Relaxed structures: P-3m1 CaMg2N2(0001) on Pn-3m SiC2N4(111)

7 cells of CaMg2N2(0001) on 1 of SiC2N4(111), with [41-50] along [10-1]; the film is strained by +0.7% and +0.7% in the plane and −0.4% along its normal. The learned potential PET-MAD placed the film on the substrate, for up to three pairs of terminations. DFT then relaxed up to 6 Å on each side of the interface, with the rest of the substrate held and the rest of the film rigid, and the same atoms of each slab alone.

The interface (20 C, 21 Ca, 42 Mg, 82 N and 10 Si atoms), relaxed in r2SCAN+rVV10:
175
Lattice="9.3895 0 0 -4.6948 8.1316 0 0 0 48" pbc="T T F"
N 8.855 0.623 6.537
C 9.133 0.301 7.657
N -1.082 3.932 7.722
N 6.016 3.112 7.848
C 7.15 3.517 7.814
N 1.472 5.182 7.913
Si -0.161 5.287 7.94
N -0.875 6.764 7.94
C 2.371 4.34 8.014
N 3.306 3.602 8.063
C -0.584 7.964 8.058
N 4.302 0.99 8.16
Si 4.575 2.593 8.624
N -4.641 8.079 8.824
N 4.727 2.706 10.262
Si -4.692 8.13 10.448
N 0.006 1.569 11.119
N -3.329 7.33 11.088
N 3.333 7.343 11.094
C 0 2.711 11.479
C 4.695 2.711 11.479
C -2.347 6.776 11.479
C 2.347 6.776 11.479
N 0 3.844 11.879
N -1.366 6.21 11.879
N 1.366 6.21 11.879
Si 0 5.421 12.437
N 4.695 2.711 12.681
N 0 5.421 14.11
Si 4.695 2.711 14.354
N 3.329 1.922 14.911
N 6.061 1.922 14.911
N 4.695 4.288 14.911
C 2.347 1.355 15.312
C 7.042 1.355 15.312
C 0 5.421 15.312
C 4.695 5.421 15.312
N 1.366 0.789 15.713
N 8.024 0.789 15.713
N 4.695 6.554 15.713
Si 0 0 16.27
N 0 5.421 16.514
N 0 0 17.943
Si 0 5.421 18.187
N -1.366 4.632 18.745
N 1.366 4.632 18.745
N 0 6.998 18.745
C 0 0 19.145
C 4.695 0 19.145
C -2.347 4.066 19.145
C 2.347 4.066 19.145
N 4.689 1.14 19.52
N 6.054 3.501 19.526
N 3.313 3.503 19.585
Si 4.692 2.711 20.13
N 0.022 0.022 20.349
N 4.707 2.699 21.815
Si 4.566 7.999 21.996
N 2.987 7.557 22.439
C 2.166 6.667 22.531
C 5.632 2.416 22.599
C -0.052 2.532 22.645
N -0.362 3.69 22.635
N -1.409 6.26 22.576
C -2.582 6.53 22.56
N -3.778 6.788 22.609
N 0.288 1.353 22.746
N 1.343 5.795 22.672
Si -0.182 5.278 23.336
N 6.43 2.171 23.463
Mg -1.9 3.436 24.905
Mg 7.07 0.415 24.981
Mg 1.065 1.427 25.049
Mg 2.024 4.907 25.004
N -0.236 5.322 24.985
Mg 4.473 2.59 25.087
Mg 5.102 6.116 25.057
Mg -1 7.446 25.067
N 2.429 2.989 25.687
N 3.099 6.523 25.712
N -2.943 7.644 25.75
N 5.077 0.655 25.814
N -0.925 1.836 25.838
N 5.743 4.189 25.793
Ca 0.41 3.295 27.248
Ca 4.412 8.05 27.233
Ca 3.09 1.069 27.305
Ca 3.778 4.543 27.304
Ca -2.388 5.705 27.287
Ca 1.18 6.973 27.279
Ca 6.446 2.229 27.353
N 7.104 0.285 28.914
N 1.079 1.467 28.904
N 4.429 2.617 28.929
N -1.603 3.782 28.887
N 1.746 4.947 28.87
N 5.11 6.091 28.908
N -0.938 7.252 28.88
Mg -0.261 5.328 29.426
Mg -2.954 7.654 29.444
Mg 5.089 0.673 29.463
Mg -0.927 1.835 29.451
Mg 2.414 3.01 29.456
Mg 5.771 4.162 29.472
Mg 3.1 6.488 29.454
Mg 7.113 0.292 31.142
Mg 1.077 1.454 31.142
Mg 4.43 2.615 31.142
Mg -1.606 3.777 31.142
Mg 1.747 4.939 31.142
Mg 5.101 6.1 31.142
Mg -0.935 7.262 31.142
N 5.101 0.679 31.698
N -0.935 1.841 31.698
N 2.418 3.003 31.698
N 5.771 4.164 31.698
N -0.265 5.326 31.698
N 3.089 6.487 31.698
N -2.947 7.649 31.698
Ca 3.089 1.067 33.308
Ca 6.442 2.228 33.308
Ca 0.406 3.39 33.308
Ca 3.759 4.551 33.308
Ca -2.277 5.713 33.308
Ca 1.077 6.875 33.308
Ca 4.43 8.036 33.308
N 7.113 0.292 34.919
N 1.077 1.454 34.919
N 4.43 2.615 34.919
N -1.606 3.777 34.919
N 1.747 4.939 34.919
N 5.101 6.1 34.919
N -0.935 7.262 34.919
Mg 5.101 0.679 35.475
Mg -0.935 1.841 35.475
Mg 2.418 3.003 35.475
Mg 5.771 4.164 35.475
Mg -0.265 5.326 35.475
Mg 3.089 6.487 35.475
Mg -2.947 7.649 35.475
Mg 7.113 0.292 37.154
Mg 1.076 1.454 37.154
Mg 4.43 2.615 37.154
Mg -1.606 3.777 37.154
Mg 1.747 4.939 37.154
Mg 5.101 6.1 37.154
Mg -0.936 7.262 37.154
N 5.101 0.679 37.697
N -0.935 1.841 37.697
N 2.418 3.002 37.697
N 5.772 4.164 37.697
N -0.264 5.325 37.697
N 3.089 6.487 37.697
N -2.947 7.649 37.697
Ca 3.088 1.071 39.316
Ca 6.442 2.233 39.316
Ca 0.406 3.395 39.316
Ca 3.759 4.556 39.316
Ca -2.277 5.718 39.316
Ca 1.076 6.88 39.316
Ca 4.43 8.041 39.316
N 7.114 0.29 40.912
N 1.078 1.452 40.912
N 4.431 2.614 40.912
N -1.605 3.775 40.912
N 1.749 4.937 40.912
N 5.102 6.099 40.912
N -0.934 7.26 40.912
Mg 5.101 0.677 41.497
Mg -0.935 1.838 41.497
Mg 2.418 3 41.497
Mg 5.772 4.162 41.497
Mg -0.264 5.323 41.497
Mg 3.089 6.485 41.497
Mg -2.947 7.647 41.497

The strained slab of P-3m1 CaMg2N2(0001) alone (21 Ca, 42 Mg and 42 N atoms), relaxed in r2SCAN+rVV10:
105
Lattice="9.3895 0 0 -4.6948 8.1316 0 0 0 30.24" pbc="T T F"
Mg 7.114 0.287 6.926
Mg 1.078 1.448 6.925
Mg 4.432 2.61 6.926
Mg -1.605 3.771 6.926
Mg 1.749 4.933 6.925
Mg 5.102 6.095 6.925
Mg -0.934 7.256 6.925
N 5.102 0.673 7.523
N -0.934 1.835 7.523
N 2.419 2.997 7.523
N 5.773 4.159 7.523
N -0.263 5.32 7.522
N 3.09 6.482 7.523
N -2.946 7.643 7.523
Ca 3.091 1.06 9.104
Ca 6.444 2.223 9.107
Ca 0.408 3.384 9.103
Ca 3.761 4.546 9.105
Ca -2.276 5.707 9.104
Ca 1.078 6.869 9.104
Ca 4.432 8.032 9.104
N 7.115 0.287 10.712
N 1.079 1.448 10.712
N 4.432 2.61 10.712
N -1.604 3.772 10.712
N 1.75 4.933 10.712
N 5.103 6.095 10.712
N -0.933 7.257 10.712
Mg 5.103 0.674 11.269
Mg -0.933 1.835 11.269
Mg 2.42 2.997 11.268
Mg 5.773 4.159 11.269
Mg -0.263 5.32 11.268
Mg 3.091 6.482 11.269
Mg -2.946 7.644 11.269
Mg 7.115 0.287 12.954
Mg 1.079 1.448 12.954
Mg 4.432 2.61 12.954
Mg -1.604 3.772 12.954
Mg 1.75 4.933 12.954
Mg 5.103 6.095 12.954
Mg -0.933 7.257 12.954
N 5.103 0.674 13.51
N -0.933 1.836 13.51
N 2.42 2.997 13.51
N 5.774 4.159 13.51
N -0.262 5.321 13.51
N 3.091 6.482 13.51
N -2.945 7.644 13.51
Ca 3.091 1.061 15.121
Ca 6.444 2.223 15.121
Ca 0.408 3.385 15.121
Ca 3.762 4.546 15.121
Ca -2.274 5.708 15.121
Ca 1.079 6.869 15.121
Ca 4.432 8.031 15.121
N 7.115 0.287 16.731
N 1.079 1.448 16.731
N 4.432 2.61 16.731
N -1.604 3.772 16.731
N 1.75 4.933 16.731
N 5.103 6.095 16.731
N -0.933 7.257 16.731
Mg 5.103 0.674 17.287
Mg -0.933 1.836 17.287
Mg 2.42 2.997 17.287
Mg 5.774 4.159 17.287
Mg -0.262 5.321 17.287
Mg 3.091 6.482 17.287
Mg -2.945 7.644 17.287
Mg 7.115 0.287 18.966
Mg 1.079 1.448 18.966
Mg 4.432 2.61 18.966
Mg -1.604 3.772 18.966
Mg 1.749 4.933 18.966
Mg 5.103 6.095 18.966
Mg -0.933 7.256 18.966
N 5.104 0.674 19.509
N -0.933 1.835 19.509
N 2.421 2.997 19.509
N 5.774 4.159 19.509
N -0.262 5.32 19.509
N 3.091 6.482 19.509
N -2.945 7.644 19.509
Ca 3.091 1.066 21.128
Ca 6.444 2.228 21.128
Ca 0.408 3.389 21.128
Ca 3.761 4.551 21.128
Ca -2.275 5.713 21.128
Ca 1.079 6.874 21.128
Ca 4.432 8.036 21.128
N 7.117 0.285 22.724
N 1.08 1.447 22.724
N 4.434 2.608 22.724
N -1.602 3.77 22.724
N 1.751 4.932 22.724
N 5.104 6.093 22.724
N -0.932 7.255 22.724
Mg 5.104 0.671 23.309
Mg -0.932 1.833 23.309
Mg 2.421 2.995 23.309
Mg 5.774 4.156 23.309
Mg -0.262 5.318 23.309
Mg 3.092 6.48 23.309
Mg -2.945 7.641 23.309
